Relaxed point defects in Ti5Sn5Ir3Pt2Li3 (I-4m2)

Each is one defect in a periodic cell, named by the atoms that it adds and removes. Nearby atoms may have rearranged, and its site needn't be the most stable one. Unless it was free, the lattice is the bulk crystal's, which may come from another functional.

Sn in place of one Pt atom (Ir15Li15Pt9Sn26Ti25, charge +2), relaxed in r2SCAN+rVV10:
90
Lattice="8.7755 4.3877 0 4.3877 -8.7755 0 2.1939 2.1939 -15.6562" pbc="T T T"
Li 4.312 -2.196 -14.165
Li 8.775 -2.198 -14.154
Li 13.216 -2.203 -14.16
Ir 6.59 -4.425 -14.107
Ir 10.96 -4.392 -14.105
Ir 6.59 -0.001 -14.101
Ir 10.957 0.034 -14.109
Li 4.388 2.135 -14.146
Li 8.768 2.239 -14.143
Ir 10.968 4.383 -14.098
Ti 8.733 -4.494 -12.584
Sn 6.491 -2.22 -12.583
Sn 11.042 -2.171 -12.572
Ti 8.81 0.086 -12.578
Sn 6.571 -6.608 -12.493
Ti 4.377 -0.003 -12.482
Ti 13.159 -0.006 -12.499
Sn 6.577 2.191 -12.487
Sn 10.97 2.212 -12.493
Ti 8.777 4.384 -12.484
Pt 4.37 -2.203 -10.969
Pt 13.173 -2.194 -10.963
Pt 4.37 2.179 -10.956
Pt 8.783 2.201 -10.959
Sn 8.748 -2.212 -10.895
Ti 6.562 -6.612 -9.421
Sn 4.381 -4.392 -9.423
Sn 4.388 -0.014 -9.413
Ti 6.577 2.189 -9.424
Ti 10.978 2.214 -9.423
Sn 8.764 4.392 -9.415
Sn 8.747 -4.5 -9.315
Ti 6.433 -2.235 -9.278
Ti 11.088 -2.162 -9.29
Sn 8.79 0.097 -9.324
Ir 6.554 -4.399 -7.8
Ir 10.96 -4.38 -7.813
Li 4.307 -2.205 -7.753
Li 8.77 -2.195 -7.784
Li 13.219 -2.194 -7.766
Ir 2.187 -0.006 -7.829
Ir 6.581 -0.006 -7.806
Ir 10.982 0.001 -7.808
Li 4.379 2.107 -7.758
Li 8.776 2.265 -7.764
Sn 6.582 -6.602 -6.206
Ti 4.38 -4.394 -6.204
Ti 8.767 -4.395 -6.197
Sn 6.573 -2.2 -6.2
Sn 10.966 -2.194 -6.201
Ti 4.389 -0.014 -6.208
Ti 8.772 0.001 -6.198
Sn 6.576 2.195 -6.216
Sn 10.955 2.201 -6.206
Ti 8.764 4.392 -6.207
Pt 4.386 -6.587 -4.697
Pt 4.38 -2.2 -4.698
Pt 8.767 -2.197 -4.697
Pt 4.386 2.188 -4.699
Pt 8.765 2.191 -4.699
Ti 6.579 -6.592 -3.174
Sn 4.387 -4.393 -3.173
Sn 8.768 -4.392 -3.173
Ti 2.188 -2.201 -3.175
Ti 6.574 -2.196 -3.172
Ti 10.966 -2.198 -3.175
Sn 4.383 -0.005 -3.175
Sn 8.771 -0.003 -3.172
Ti 6.577 2.191 -3.176
Sn 8.771 4.383 -3.173
Li 4.382 -6.593 -1.576
Ir 6.578 -4.392 -1.582
Ir 10.962 -4.388 -1.589
Li 4.378 -2.192 -1.576
Li 8.776 -2.194 -1.575
Ir 2.192 -0.012 -1.587
Ir 6.574 0.002 -1.588
Ir 10.967 -0.006 -1.588
Li 4.392 2.184 -1.574
Li 8.773 2.19 -1.575
Sn 6.583 -6.593 -0.031
Ti 4.383 -4.397 -0.037
Ti 8.776 -4.388 -0.035
Sn 2.192 -2.204 -0.018
Sn 6.576 -2.192 -0.031
Sn 10.967 -2.199 -0.017
Ti 4.385 -0.004 -0.015
Ti 8.763 0.002 -0.03
Sn 6.581 2.195 -0.019
Ti 8.779 4.376 -0.028

Sn in place of one Pt atom (Ir15Li15Pt9Sn26Ti25, charge -2, atomic moments summing to 3.3 μB), relaxed in r2SCAN+rVV10:
90
Lattice="8.7755 4.3877 0 4.3877 -8.7755 0 2.1939 2.1939 -15.6562" pbc="T T T"
Ir 6.546 -4.414 -14.159
Ir 10.996 0.017 -14.159
Ir 10.998 -4.404 -14.132
Li 4.323 -2.203 -14.141
Li 8.77 -2.199 -14.133
Li 13.215 -2.196 -14.14
Ir 6.542 0.006 -14.131
Li 4.391 2.164 -14.11
Li 8.76 2.213 -14.111
Ir 10.965 4.381 -14.105
Sn 6.506 -2.228 -12.578
Sn 11.036 -2.171 -12.577
Sn 6.596 -6.585 -12.505
Ti 8.785 -4.463 -12.538
Ti 4.379 -0.009 -12.483
Ti 13.157 -0.006 -12.504
Ti 8.754 0.064 -12.537
Sn 6.577 2.189 -12.485
Sn 10.945 2.186 -12.504
Ti 8.775 4.386 -12.482
Pt 4.346 -2.2 -10.984
Pt 13.197 -2.202 -10.983
Sn 8.77 -2.197 -10.942
Pt 4.383 2.137 -10.934
Pt 8.77 2.237 -10.933
Ti 6.578 -6.598 -9.421
Sn 4.382 -4.394 -9.418
Ti 6.491 -2.195 -9.356
Ti 11.05 -2.203 -9.353
Sn 4.375 -0.032 -9.402
Ti 6.576 2.187 -9.416
Ti 10.964 2.198 -9.421
Sn 8.78 4.407 -9.4
Sn 8.753 -4.478 -9.335
Sn 8.787 0.078 -9.332
Ir 6.559 -4.437 -7.769
Ir 10.977 -4.415 -7.777
Li 4.346 -2.214 -7.792
Li 8.768 -2.2 -7.798
Li 13.192 -2.182 -7.795
Ir 2.191 -0.003 -7.802
Ir 6.564 0.02 -7.777
Ir 10.981 0.042 -7.766
Li 4.384 2.124 -7.78
Li 8.768 2.253 -7.78
Sn 6.579 -6.612 -6.198
Ti 4.383 -4.392 -6.219
Ti 8.767 -4.404 -6.207
Sn 6.572 -2.208 -6.221
Sn 10.966 -2.189 -6.222
Ti 4.392 -0.015 -6.214
Ti 8.77 0.005 -6.206
Sn 6.575 2.189 -6.194
Sn 10.96 2.215 -6.198
Ti 8.76 4.394 -6.215
Pt 4.379 -6.581 -4.686
Pt 4.383 -2.193 -4.686
Pt 8.767 -2.197 -4.698
Pt 4.381 2.187 -4.678
Pt 8.769 2.199 -4.679
Ti 6.577 -6.586 -3.168
Sn 4.386 -4.388 -3.172
Sn 8.766 -4.389 -3.171
Ti 2.191 -2.195 -3.172
Ti 6.575 -2.199 -3.175
Ti 10.961 -2.196 -3.18
Sn 4.385 -0.005 -3.166
Sn 8.769 -0.004 -3.176
Ti 6.575 2.189 -3.168
Sn 8.771 4.39 -3.17
Li 4.391 -6.585 -1.567
Ir 6.575 -4.392 -1.583
Ir 10.962 -4.397 -1.599
Li 4.381 -2.197 -1.558
Li 8.76 -2.197 -1.566
Ir 2.19 -0.004 -1.591
Ir 6.578 -0.007 -1.591
Ir 10.964 -0.001 -1.602
Li 4.386 2.184 -1.559
Li 8.773 2.189 -1.579
Sn 6.583 -6.591 -0.009
Ti 4.372 -4.393 -0.029
Ti 8.78 -4.394 -0.028
Sn 2.172 -2.2 -0.024
Sn 6.572 -2.194 -0.008
Sn 10.964 -2.198 -0.047
Ti 0.006 -0.005 -0.02
Ti 4.383 -0.006 -0.007
Ti 8.759 -0.005 -0.022
Sn 6.595 2.19 -0.023

Sn in place of one Pt atom (Ir15Li15Pt9Sn26Ti25, charge +1, atomic moments summing to 2.5 μB), relaxed in r2SCAN+rVV10:
90
Lattice="8.7755 4.3877 0 4.3877 -8.7755 0 2.1939 2.1939 -15.6562" pbc="T T T"
Ir 6.573 -4.404 -14.114
Ir 10.972 -4.402 -14.116
Li 4.312 -2.198 -14.148
Li 8.771 -2.199 -14.141
Li 13.225 -2.199 -14.148
Ir 6.569 0.009 -14.115
Ir 10.967 0.01 -14.113
Li 4.39 2.144 -14.131
Li 8.763 2.232 -14.128
Ir 10.964 4.383 -14.099
Ti 8.77 -4.47 -12.595
Sn 6.491 -2.195 -12.576
Sn 11.048 -2.199 -12.574
Ti 8.768 0.063 -12.588
Sn 6.593 -6.595 -12.492
Ti 4.371 -0.004 -12.486
Ti 13.158 -0.004 -12.492
Sn 6.576 2.19 -12.479
Sn 10.946 2.199 -12.49
Ti 8.781 4.384 -12.486
Pt 4.355 -2.2 -10.981
Pt 13.187 -2.195 -10.981
Sn 8.77 -2.204 -10.929
Pt 4.384 2.133 -10.934
Pt 8.767 2.245 -10.935
Ti 6.574 -6.604 -9.419
Sn 4.383 -4.391 -9.428
Sn 4.377 -0.03 -9.408
Sn 8.773 0.108 -9.352
Ti 6.576 2.188 -9.415
Ti 10.966 2.206 -9.42
Sn 8.776 4.408 -9.409
Sn 8.768 -4.508 -9.349
Ti 6.463 -2.204 -9.275
Ti 11.078 -2.191 -9.275
Ir 6.569 -4.401 -7.797
Ir 10.969 -4.389 -7.798
Li 4.317 -2.211 -7.772
Li 8.772 -2.197 -7.799
Li 13.222 -2.186 -7.774
Ir 2.189 -0.004 -7.816
Ir 6.572 -0.004 -7.798
Ir 10.971 0.006 -7.797
Li 4.381 2.114 -7.769
Li 8.771 2.262 -7.77
Sn 6.584 -6.597 -6.206
Ti 4.383 -4.393 -6.214
Ti 8.769 -4.397 -6.203
Sn 6.574 -2.202 -6.201
Sn 10.966 -2.193 -6.2
Ti 4.385 -0.015 -6.209
Ti 8.77 0 -6.203
Sn 6.576 2.191 -6.211
Sn 10.956 2.201 -6.207
Ti 8.768 4.393 -6.209
Pt 4.386 -6.584 -4.696
Pt 4.379 -2.201 -4.697
Pt 8.769 -2.199 -4.697
Pt 4.385 2.188 -4.695
Pt 8.766 2.19 -4.697
Ti 6.578 -6.59 -3.172
Sn 4.385 -4.392 -3.173
Sn 8.768 -4.393 -3.173
Ti 2.187 -2.201 -3.175
Ti 6.573 -2.198 -3.172
Ti 10.965 -2.198 -3.174
Sn 4.382 -0.007 -3.174
Sn 8.769 -0.004 -3.174
Ti 6.576 2.19 -3.175
Sn 8.771 4.384 -3.174
Li 4.382 -6.59 -1.571
Ir 6.577 -4.392 -1.584
Ir 10.963 -4.389 -1.591
Li 4.376 -2.193 -1.569
Li 8.772 -2.195 -1.572
Ir 2.189 -0.008 -1.591
Ir 6.575 -0.001 -1.591
Ir 10.964 -0.006 -1.591
Li 4.39 2.182 -1.57
Li 8.771 2.19 -1.575
Sn 6.58 -6.592 -0.026
Ti 4.377 -4.392 -0.032
Ti 8.776 -4.393 -0.032
Sn 2.18 -2.204 -0.021
Sn 6.574 -2.193 -0.025
Sn 10.964 -2.198 -0.022
Ti 4.383 -0.005 -0.015
Ti 8.759 -0.003 -0.022
Sn 6.586 2.194 -0.021
Ti 8.78 4.381 -0.021

Sn in place of one Pt atom (Ir15Li15Pt9Sn26Ti25, charge -1, atomic moments summing to 4.1 μB), relaxed in r2SCAN+rVV10:
90
Lattice="8.7755 4.3877 0 4.3877 -8.7755 0 2.1939 2.1939 -15.6562" pbc="T T T"
Ir 6.548 -4.407 -14.151
Ir 10.999 -4.401 -14.131
Li 4.317 -2.202 -14.144
Li 8.771 -2.198 -14.129
Li 13.217 -2.196 -14.141
Ir 6.541 0.007 -14.13
Ir 10.994 0.01 -14.149
Li 4.393 2.159 -14.121
Li 8.759 2.219 -14.12
Ir 10.965 4.383 -14.103
Ti 8.788 -4.484 -12.565
Sn 6.487 -2.218 -12.57
Sn 11.053 -2.179 -12.567
Ti 8.752 0.086 -12.565
Sn 6.605 -6.583 -12.506
Ti 4.37 -0.009 -12.488
Ti 13.158 -0.005 -12.502
Sn 6.576 2.19 -12.488
Sn 10.936 2.187 -12.505
Ti 8.783 4.387 -12.488
Pt 4.324 -2.198 -10.979
Pt 13.217 -2.201 -10.979
Sn 8.768 -2.198 -10.948
Pt 4.389 2.129 -10.927
Pt 8.764 2.25 -10.926
Ti 6.58 -6.601 -9.415
Sn 4.383 -4.393 -9.415
Sn 4.377 -0.032 -9.399
Ti 6.576 2.188 -9.406
Ti 10.962 2.204 -9.416
Sn 8.778 4.41 -9.398
Sn 8.755 -4.488 -9.335
Ti 6.475 -2.194 -9.336
Ti 11.064 -2.205 -9.337
Sn 8.788 0.09 -9.335
Ir 6.563 -4.437 -7.768
Ir 10.976 -4.418 -7.779
Li 4.341 -2.217 -7.785
Li 8.769 -2.199 -7.806
Li 13.194 -2.179 -7.79
Ir 2.19 -0.004 -7.807
Ir 6.567 0.022 -7.778
Ir 10.979 0.043 -7.771
Li 4.381 2.121 -7.771
Li 8.771 2.258 -7.772
Sn 6.578 -6.612 -6.196
Ti 4.381 -4.393 -6.217
Ti 8.768 -4.404 -6.205
Sn 6.575 -2.207 -6.221
Sn 10.964 -2.189 -6.221
Ti 4.393 -0.016 -6.213
Ti 8.774 0.004 -6.207
Sn 6.576 2.189 -6.193
Sn 10.961 2.215 -6.197
Ti 8.758 4.394 -6.212
Pt 4.378 -6.587 -4.69
Pt 4.387 -2.195 -4.691
Pt 8.767 -2.2 -4.7
Pt 4.381 2.184 -4.683
Pt 8.769 2.194 -4.685
Ti 6.576 -6.588 -3.168
Sn 4.386 -4.391 -3.174
Sn 8.765 -4.391 -3.173
Ti 2.191 -2.197 -3.173
Ti 6.575 -2.2 -3.174
Ti 10.962 -2.198 -3.18
Sn 4.383 -0.007 -3.169
Sn 8.768 -0.007 -3.177
Ti 6.575 2.187 -3.17
Sn 8.772 4.385 -3.172
Li 4.389 -6.585 -1.57
Ir 6.576 -4.391 -1.583
Ir 10.963 -4.394 -1.601
Li 4.38 -2.196 -1.561
Li 8.763 -2.199 -1.568
Ir 2.19 -0.002 -1.592
Ir 6.577 -0.006 -1.593
Ir 10.962 -0.002 -1.602
Li 4.388 2.184 -1.561
Li 8.773 2.188 -1.579
Sn 6.583 -6.589 -0.011
Ti 4.372 -4.392 -0.026
Ti 8.78 -4.393 -0.026
Sn 2.173 -2.202 -0.026
Sn 6.572 -2.195 -0.01
Sn 10.964 -2.198 -0.044
Ti 0.005 -0.003 -0.022
Ti 4.383 -0.005 -0.009
Ti 8.759 -0.006 -0.022
Sn 6.594 2.192 -0.026

One interstitial Li atom (Ir30Li31Pt20Sn50Ti50, charge +1), relaxed in r2SCAN+rVV10:
181
Lattice="13.1632 -4.3877 0 -4.3877 -13.1632 0 2.1939 2.1939 -15.6562" pbc="T T T"
Sn 8.782 -4.387 -15.651
Sn 13.158 -4.387 -15.652
Ir 10.967 -13.168 -14.074
Ir 6.583 -13.141 -14.091
Li 0.002 -10.97 -14.095
Li 4.388 -10.964 -14.097
Li 8.776 -10.969 -14.1
Ir 2.194 -8.775 -14.076
Ir 6.585 -8.771 -14.075
Ir 10.969 -8.798 -14.092
Li 0 -6.586 -14.097
Li 4.386 -6.58 -14.095
Li 8.769 -6.591 -14.102
Li 13.169 -6.591 -14.102
Ir 2.189 -4.386 -14.072
Ir 6.579 -4.387 -14.073
Li 4.388 -2.193 -14.096
Li 8.77 -2.183 -14.101
Li 13.17 -2.184 -14.102
Ir 2.197 0 -14.073
Ir 6.586 -0.001 -14.072
Ir 10.97 -4.388 -14.039
Ti 4.383 -13.154 -12.481
Ti 8.781 -13.155 -12.481
Sn -2.193 -10.962 -12.478
Sn 2.194 -10.966 -12.482
Sn 6.581 -10.962 -12.482
Sn 10.971 -10.976 -12.482
Ti 0.003 -8.775 -12.479
Ti 4.386 -8.775 -12.479
Ti 8.77 -8.783 -12.481
Sn 2.195 -6.584 -12.482
Sn 6.581 -6.588 -12.479
Sn 10.969 -6.643 -12.51
Ti 0.005 -4.396 -12.481
Ti 4.382 -4.388 -12.482
Ti 8.721 -4.387 -12.511
Ti 13.217 -4.387 -12.512
Sn 2.194 -2.2 -12.479
Sn 6.581 -2.186 -12.479
Sn 10.97 -2.131 -12.511
Ti 4.393 0.002 -12.482
Pt 8.76 -15.372 -10.952
Pt -0.002 -10.969 -10.953
Pt 4.389 -10.971 -10.953
Pt 8.776 -10.969 -10.953
Pt 0 -6.579 -10.953
Pt 4.39 -6.581 -10.953
Pt 8.792 -6.565 -10.951
Pt 13.147 -6.565 -10.952
Pt 4.388 -2.193 -10.953
Pt 8.792 -2.209 -10.951
Li 10.97 -4.388 -10.945
Sn 4.382 -13.162 -9.428
Sn 8.782 -13.163 -9.427
Ti -2.184 -10.964 -9.421
Ti 2.194 -10.967 -9.424
Ti 6.581 -10.963 -9.422
Ti 10.971 -10.976 -9.422
Sn 0.003 -8.775 -9.424
Sn 4.385 -8.776 -9.424
Sn 8.769 -8.776 -9.427
Ti 2.194 -6.584 -9.424
Ti 6.572 -6.588 -9.422
Ti 10.969 -6.636 -9.39
Sn 0.007 -4.389 -9.427
Sn 4.381 -4.389 -9.425
Sn 8.712 -4.387 -9.393
Sn 13.228 -4.388 -9.393
Ti 2.203 -2.201 -9.421
Ti 6.573 -2.187 -9.421
Ti 10.97 -2.14 -9.39
Sn 4.396 0.001 -9.425
Ir 10.969 -4.388 -7.862
Li 8.787 -15.351 -7.819
Ir 2.2 -13.165 -7.828
Ir 6.583 -13.159 -7.832
Li 0.005 -10.969 -7.824
Li 4.389 -10.967 -7.826
Li 8.776 -10.969 -7.826
Ir -2.195 -8.78 -7.831
Ir 2.194 -8.775 -7.826
Ir 6.584 -8.77 -7.831
Ir 10.969 -8.779 -7.832
Li -0.001 -6.583 -7.826
Li 4.383 -6.581 -7.824
Li 8.765 -6.587 -7.819
Ir 2.189 -4.385 -7.827
Ir 6.558 -4.387 -7.812
Li 0.01 -2.201 -7.819
Li 4.388 -2.194 -7.821
Li 8.766 -2.187 -7.819
Ir 2.218 -0.001 -7.812
Sn 6.582 -15.364 -6.238
Ti 0.008 -13.162 -6.224
Ti 4.392 -13.158 -6.226
Ti 8.773 -13.159 -6.226
Sn -2.189 -10.964 -6.227
Sn 2.196 -10.968 -6.232
Sn 6.582 -10.962 -6.229
Sn 10.97 -10.976 -6.229
Ti 0 -8.775 -6.229
Ti 4.387 -8.775 -6.229
Ti 8.778 -8.78 -6.227
Sn 2.193 -6.582 -6.231
Sn 6.577 -6.586 -6.226
Sn 10.968 -6.575 -6.238
Ti -0.004 -4.393 -6.226
Ti 4.38 -4.389 -6.223
Ti 8.765 -4.388 -6.228
Ti 13.173 -4.388 -6.228
Sn 2.197 -2.198 -6.225
Sn 6.579 -2.189 -6.225
Pt 8.772 -15.361 -4.709
Pt 0.003 -10.968 -4.702
Pt 4.387 -10.968 -4.702
Pt 8.776 -10.969 -4.7
Pt 0.001 -6.581 -4.702
Pt 4.386 -6.582 -4.699
Pt 8.778 -6.579 -4.707
Pt -0.005 -2.192 -4.707
Pt 4.388 -2.195 -4.698
Pt 8.78 -2.198 -4.708
Ti 6.583 -15.36 -3.175
Sn 0 -13.162 -3.174
Sn 4.387 -13.163 -3.178
Sn 8.776 -13.166 -3.178
Ti -2.194 -10.969 -3.176
Ti 2.194 -10.968 -3.175
Ti 6.581 -10.967 -3.174
Ti 10.971 -10.969 -3.174
Sn 0.001 -8.775 -3.175
Sn 4.39 -8.775 -3.173
Sn 8.776 -8.774 -3.175
Ti 2.194 -6.582 -3.173
Ti 6.582 -6.582 -3.174
Ti 10.969 -6.582 -3.174
Sn -0.002 -4.387 -3.175
Sn 4.39 -4.389 -3.172
Sn 8.776 -4.387 -3.175
Sn 13.162 -4.389 -3.175
Ti 2.192 -2.195 -3.174
Ti 6.583 -2.194 -3.174
Li 4.389 -15.354 -1.562
Li 8.778 -15.36 -1.564
Ir -2.195 -13.162 -1.577
Ir 2.194 -13.161 -1.577
Ir 6.582 -13.164 -1.581
Li 0.001 -10.969 -1.561
Li 4.387 -10.967 -1.563
Li 8.776 -10.972 -1.562
Ir -2.194 -8.778 -1.577
Ir 2.195 -8.775 -1.575
Ir 6.587 -8.77 -1.567
Ir 10.965 -8.771 -1.568
Li 0 -6.582 -1.562
Li 4.389 -6.582 -1.557
Li 8.776 -6.581 -1.559
Ir 2.194 -4.387 -1.576
Ir 6.587 -4.391 -1.567
Ir 10.967 -4.392 -1.57
Li 0 -2.194 -1.558
Li 4.389 -2.193 -1.562
Sn 2.191 -15.351 -0.006
Sn 6.586 -15.354 -0.007
Ti 0 -13.162 -0.001
Ti 4.387 -13.156 -0.006
Ti 8.777 -13.171 -0.006
Sn -2.193 -10.971 -0.001
Sn 2.193 -10.968 -0.001
Sn 6.578 -10.973 -0.008
Ti 0.001 -8.776 -0.001
Ti 4.383 -8.774 -0.002
Ti 8.776 -8.78 0
Sn -2.19 -6.587 -0.006
Sn 2.188 -6.581 -0.003
Ti 0.004 -4.388 -0.003
Ti 4.384 -4.387 -0.002
Ti 8.776 -4.383 0
Sn 2.2 -2.193 -0.004
Ti 0.006 -0.001 -0.003

Pt in place of one Ir atom (Ir29Li30Pt21Sn50Ti50, charge +1), relaxed in r2SCAN+rVV10:
180
Lattice="13.1632 -4.3877 0 -4.3877 -13.1632 0 2.1939 2.1939 -15.6562" pbc="T T T"
Sn 4.389 -8.774 -15.653
Ti 2.196 -6.581 -15.653
Ti 6.583 -6.58 -15.654
Ir 6.585 -13.162 -14.075
Ir 10.97 -13.162 -14.079
Li 0.002 -10.97 -14.098
Li 4.388 -10.968 -14.093
Li 8.774 -10.967 -14.097
Ir 2.192 -8.774 -14.074
Ir 6.583 -8.775 -14.075
Ir 10.97 -8.775 -14.08
Li 0.001 -6.579 -14.097
Li 4.389 -6.58 -14.093
Li 8.776 -6.579 -14.095
Li 13.164 -6.58 -14.098
Ir 2.193 -4.388 -14.078
Ir 6.583 -4.386 -14.078
Ir 10.973 -4.386 -14.078
Li 4.39 -2.193 -14.096
Li 8.778 -2.192 -14.095
Li 13.163 -2.195 -14.099
Ir 2.196 0 -14.082
Ir 6.582 0.002 -14.076
Ti 4.389 -13.162 -12.479
Ti 8.778 -13.163 -12.486
Sn -2.193 -10.968 -12.491
Sn 2.193 -10.969 -12.479
Sn 6.583 -10.968 -12.479
Sn 10.969 -10.969 -12.489
Ti -0.002 -8.774 -12.485
Ti 4.388 -8.774 -12.478
Ti 8.776 -8.773 -12.481
Sn 2.192 -6.579 -12.479
Sn 6.581 -6.579 -12.481
Sn 10.97 -6.581 -12.483
Ti 0 -4.386 -12.483
Ti 4.389 -4.387 -12.481
Ti 8.777 -4.386 -12.481
Ti 13.165 -4.387 -12.484
Sn 2.196 -2.192 -12.484
Sn 6.584 -2.193 -12.482
Sn 10.973 -2.194 -12.481
Ti 4.389 0 -12.483
Pt 8.776 -6.579 -10.953
Pt 13.165 -6.58 -10.956
Pt 4.39 -2.194 -10.954
Pt 8.78 -2.193 -10.95
Pt 8.784 -15.36 -10.948
Pt -0.005 -10.972 -10.948
Pt 4.389 -10.968 -10.946
Pt 8.782 -10.965 -10.948
Pt -0.007 -6.577 -10.948
Pt 4.385 -6.581 -10.949
Sn 4.395 -13.164 -9.42
Sn 8.762 -13.163 -9.435
Ti -2.192 -11.007 -9.446
Ti 2.198 -10.974 -9.424
Ti 6.579 -10.963 -9.423
Ti 10.969 -10.929 -9.446
Sn 0.015 -8.774 -9.434
Sn 4.382 -8.773 -9.42
Sn 8.765 -8.769 -9.425
Ti 2.197 -6.574 -9.424
Ti 6.58 -6.578 -9.426
Ti 10.968 -6.583 -9.43
Sn 0.009 -4.381 -9.427
Sn 4.39 -4.385 -9.425
Sn 8.774 -4.388 -9.425
Sn 13.156 -4.393 -9.427
Ti 2.197 -2.19 -9.43
Ti 6.585 -2.196 -9.427
Ti 10.967 -2.201 -9.424
Sn 4.4 -0.005 -9.425
Li 8.774 -15.361 -7.828
Ir 2.199 -13.162 -7.826
Ir 6.593 -13.163 -7.816
Li 0.011 -10.975 -7.826
Li 4.389 -10.968 -7.825
Li 8.766 -10.962 -7.827
Pt -2.193 -8.775 -7.827
Ir 2.185 -8.774 -7.816
Ir 6.579 -8.775 -7.827
Ir 10.97 -8.784 -7.84
Li 0.009 -6.57 -7.828
Li 4.39 -6.578 -7.827
Li 8.774 -6.579 -7.829
Ir 2.195 -4.383 -7.829
Ir 6.582 -4.386 -7.828
Ir 10.969 -4.391 -7.83
Li 0.001 -2.193 -7.83
Li 4.391 -2.194 -7.829
Li 8.775 -2.195 -7.827
Ir 2.195 0.011 -7.84
Sn 6.577 -15.368 -6.233
Ti 0.008 -13.165 -6.231
Ti 4.391 -13.165 -6.226
Ti 8.737 -13.163 -6.21
Sn -2.192 -10.983 -6.223
Sn 2.201 -10.976 -6.23
Sn 6.576 -10.961 -6.23
Sn 10.97 -10.954 -6.224
Ti 0.041 -8.774 -6.21
Ti 4.386 -8.772 -6.226
Ti 8.769 -8.772 -6.232
Sn 2.201 -6.569 -6.232
Sn 6.581 -6.579 -6.232
Sn 10.968 -6.587 -6.237
Ti 0.006 -4.383 -6.232
Ti 4.392 -4.384 -6.229
Ti 8.772 -4.389 -6.229
Ti 13.157 -4.39 -6.233
Sn 2.197 -2.186 -6.237
Sn 6.584 -2.194 -6.232
Pt 8.772 -15.35 -4.708
Pt 0.005 -10.961 -4.707
Pt 4.388 -10.969 -4.7
Pt 8.773 -10.976 -4.708
Pt 0.005 -6.587 -4.708
Pt 4.39 -6.58 -4.702
Pt 8.776 -6.584 -4.706
Pt 0.001 -2.194 -4.71
Pt 4.389 -2.19 -4.706
Pt 8.775 -2.194 -4.702
Ti 6.581 -15.356 -3.174
Sn 0.002 -13.16 -3.177
Sn 4.388 -13.163 -3.173
Sn 8.776 -13.163 -3.168
Ti -2.193 -10.967 -3.17
Ti 2.195 -10.968 -3.171
Ti 6.581 -10.969 -3.172
Ti 10.97 -10.971 -3.17
Sn 0.001 -8.774 -3.167
Sn 4.388 -8.774 -3.173
Sn 8.775 -8.777 -3.177
Ti 2.197 -6.581 -3.173
Ti 6.583 -6.581 -3.174
Ti 10.97 -6.582 -3.177
Sn 0.001 -4.389 -3.179
Sn 4.39 -4.385 -3.175
Sn 8.776 -4.389 -3.176
Sn 13.164 -4.386 -3.179
Ti 2.195 -2.193 -3.177
Ti 6.582 -2.193 -3.174
Li 4.387 -15.357 -1.559
Li 8.775 -15.358 -1.559
Ir -2.193 -13.159 -1.579
Ir 2.193 -13.16 -1.575
Ir 6.582 -13.162 -1.575
Li 0.003 -10.969 -1.556
Li 4.388 -10.968 -1.557
Li 8.775 -10.967 -1.558
Ir -2.194 -8.775 -1.577
Ir 2.195 -8.774 -1.574
Ir 6.583 -8.776 -1.577
Ir 10.97 -8.777 -1.58
Li 0.003 -6.58 -1.558
Li 4.39 -6.58 -1.559
Li 8.777 -6.581 -1.561
Ir 2.195 -4.388 -1.579
Ir 6.583 -4.387 -1.576
Ir 10.972 -4.386 -1.579
Li 0.002 -2.194 -1.564
Li 4.389 -2.192 -1.561
Sn 2.195 -15.356 0.001
Sn 6.582 -15.357 -0.002
Ti 0.001 -13.162 0.001
Ti 4.387 -13.162 0.002
Ti 8.774 -13.161 0
Sn -2.193 -10.968 0
Sn 6.581 -10.968 0.001
Ti 8.776 -8.773 0
Sn -2.193 -6.58 0
Sn 2.196 -6.58 0.001
Sn 6.583 -6.58 0
Sn 10.971 -6.582 -0.004
Ti 0.001 -4.387 -0.001
Ti 4.389 -4.386 0
Ti 8.776 -4.387 -0.001
Sn 2.196 -2.193 -0.003
Ti 0.001 -0.001 -0.004
